Relaxed structures: Y2FeCo3Si4

In Y2FeCo3Si4, one Co atom in 12 (site 2 of 3) was replaced by Cu or Rh. All runs used one cell of 40 atoms, in which the atoms and the lattice relaxed.

Y2FeCo3Si4 (P-4m2), relaxed in r2SCAN:
{"group": "P-4m2", "cell": {"a": 3.881, "c": 9.63}, "sites": [["Co", "1b", 0.5, 0.5, 0], ["Co", "1c", 0.5, 0.5, 0.5], ["Co", "1d", 0, 0, 0.5], ["Fe", "1a", 0, 0, 0], ["Si", "2g", 0, 0.5, 0.6204], ["Si", "2g", 0, 0.5, 0.8835], ["Y", "2g", 0, 0.5, 0.2474]]}

Y2FeCo3Si4 (P-4m2), relaxed in PBEsol:
{"group": "P-4m2", "cell": {"a": 3.856, "c": 9.596}, "sites": [["Co", "1b", 0.5, 0.5, 0], ["Co", "1c", 0.5, 0.5, 0.5], ["Co", "1d", 0, 0, 0.5], ["Fe", "1a", 0, 0, 0], ["Si", "2g", 0, 0.5, 0.6213], ["Si", "2g", 0, 0.5, 0.8819], ["Y", "2g", 0, 0.5, 0.2479]]}

Y2FeCo3Si4 (P-4m2), relaxed in HSE06:
{"group": "P-4m2", "cell": {"a": 3.88, "c": 9.522}, "sites": [["Co", "1b", 0.5, 0.5, 0], ["Co", "1c", 0.5, 0.5, 0.5], ["Co", "1d", 0, 0, 0.5], ["Fe", "1a", 0, 0, 0], ["Si", "2g", 0, 0.5, 0.6189], ["Si", "2g", 0, 0.5, 0.8866], ["Y", "2g", 0, 0.5, 0.2457]]}

Cu substituting for Co (site 2 of 3) in Y2FeCo3Si4 (P-4m2), 1 in 12, relaxed in r2SCAN:
{"group": "I-4m2", "cell": {"a": 7.791, "c": 19.228}, "sites": [["Co", "2a", 0, 0, 0], ["Co", "2b", 0, 0, 0.5], ["Co", "2d", 0, 0.5, 0.75], ["Co", "4e", 0, 0, 0.2507], ["Co", "4f", 0, 0.5, 0.0003], ["Co", "8h", 0.2491, 0.2509, 0.75], ["Cu", "2c", 0, 0.5, 0.25], ["Fe", "8g", 0.2499, 0.2499, 0], ["Si", "8i", 0, 0.2438, 0.1887], ["Si", "8i", 0, 0.2499, 0.0583], ["Si", "8i", 0, 0.2499, 0.558], ["Si", "8i", 0, 0.2518, 0.6901], ["Y", "8i", 0, 0.2489, 0.3765], ["Y", "8i", 0, 0.2512, 0.8766]]}

Cu substituting for Co (site 2 of 3) in Y2FeCo3Si4 (P-4m2), 1 in 12, relaxed in PBEsol:
{"group": "I-4m2", "cell": {"a": 7.74, "c": 19.161}, "sites": [["Co", "2a", 0, 0, 0], ["Co", "2b", 0, 0, 0.5], ["Co", "2d", 0, 0.5, 0.75], ["Co", "4e", 0, 0, 0.2508], ["Co", "4f", 0, 0.5, 0.0002], ["Co", "8h", 0.2495, 0.2505, 0.75], ["Cu", "2c", 0, 0.5, 0.25], ["Fe", "8g", 0.25, 0.25, 0], ["Si", "8i", 0, 0.2438, 0.1882], ["Si", "8i", 0, 0.2499, 0.5588], ["Si", "8i", 0, 0.2499, 0.059], ["Si", "8i", 0, 0.2516, 0.6897], ["Y", "8i", 0, 0.2491, 0.3763], ["Y", "8i", 0, 0.2514, 0.8763]]}

Cu substituting for Co (site 2 of 3) in Y2FeCo3Si4 (P-4m2), 1 in 12, relaxed in HSE06:
{"group": "I-4m2", "cell": {"a": 7.796, "c": 18.994}, "sites": [["Co", "2a", 0, 0, 0], ["Co", "2b", 0, 0, 0.5], ["Co", "2d", 0, 0.5, 0.75], ["Co", "4e", 0, 0, 0.2511], ["Co", "4f", 0, 0.5, 0.0006], ["Co", "8h", 0.2476, 0.2524, 0.75], ["Cu", "2c", 0, 0.5, 0.25], ["Fe", "8g", 0.2499, 0.2499, 0], ["Si", "8i", 0, 0.2428, 0.1897], ["Si", "8i", 0, 0.2498, 0.0569], ["Si", "8i", 0, 0.2501, 0.5564], ["Si", "8i", 0, 0.2521, 0.6906], ["Y", "8i", 0, 0.2485, 0.3772], ["Y", "8i", 0, 0.2509, 0.8773]]}

Rh substituting for Co (site 2 of 3) in Y2FeCo3Si4 (P-4m2), 1 in 12, relaxed in r2SCAN:
{"group": "I-4m2", "cell": {"a": 7.786, "c": 19.301}, "sites": [["Co", "2a", 0, 0, 0], ["Co", "2b", 0, 0, 0.5], ["Co", "2d", 0, 0.5, 0.75], ["Co", "4e", 0, 0, 0.2509], ["Co", "4f", 0, 0.5, 0.0006], ["Co", "8h", 0.2487, 0.2513, 0.75], ["Fe", "8g", 0.2498, 0.2498, 0], ["Rh", "2c", 0, 0.5, 0.25], ["Si", "8i", 0, 0.242, 0.1884], ["Si", "8i", 0, 0.2494, 0.0581], ["Si", "8i", 0, 0.2505, 0.5578], ["Si", "8i", 0, 0.2507, 0.6897], ["Y", "8i", 0, 0.2484, 0.3775], ["Y", "8i", 0, 0.2516, 0.877]]}

Rh substituting for Co (site 2 of 3) in Y2FeCo3Si4 (P-4m2), 1 in 12, relaxed in PBEsol:
{"group": "I-4m2", "cell": {"a": 7.735, "c": 19.236}, "sites": [["Co", "2a", 0, 0, 0], ["Co", "2b", 0, 0, 0.5], ["Co", "2d", 0, 0.5, 0.75], ["Co", "4e", 0, 0, 0.2511], ["Co", "4f", 0, 0.5, 0.0005], ["Co", "8h", 0.2488, 0.2512, 0.75], ["Fe", "8g", 0.2499, 0.2499, 0], ["Rh", "2c", 0, 0.5, 0.25], ["Si", "8i", 0, 0.2417, 0.188], ["Si", "8i", 0, 0.2494, 0.0588], ["Si", "8i", 0, 0.2505, 0.5586], ["Si", "8i", 0, 0.2508, 0.6892], ["Y", "8i", 0, 0.2486, 0.3771], ["Y", "8i", 0, 0.2515, 0.8768]]}

Rh substituting for Co (site 2 of 3) in Y2FeCo3Si4 (P-4m2), 1 in 12, relaxed in HSE06:
{"group": "I-4m2", "cell": {"a": 7.783, "c": 19.093}, "sites": [["Co", "2a", 0, 0, 0], ["Co", "2b", 0, 0, 0.5], ["Co", "2d", 0, 0.5, 0.75], ["Co", "4e", 0, 0, 0.2511], ["Co", "4f", 0, 0.5, 0.0007], ["Co", "8h", 0.2487, 0.2513, 0.75], ["Fe", "8g", 0.2499, 0.2499, 0], ["Rh", "2c", 0, 0.5, 0.25], ["Si", "8i", 0, 0.2417, 0.1891], ["Si", "8i", 0, 0.2495, 0.0566], ["Si", "8i", 0, 0.2507, 0.6905], ["Si", "8i", 0, 0.2507, 0.5563], ["Y", "8i", 0, 0.2482, 0.3783], ["Y", "8i", 0, 0.2515, 0.8778]]}
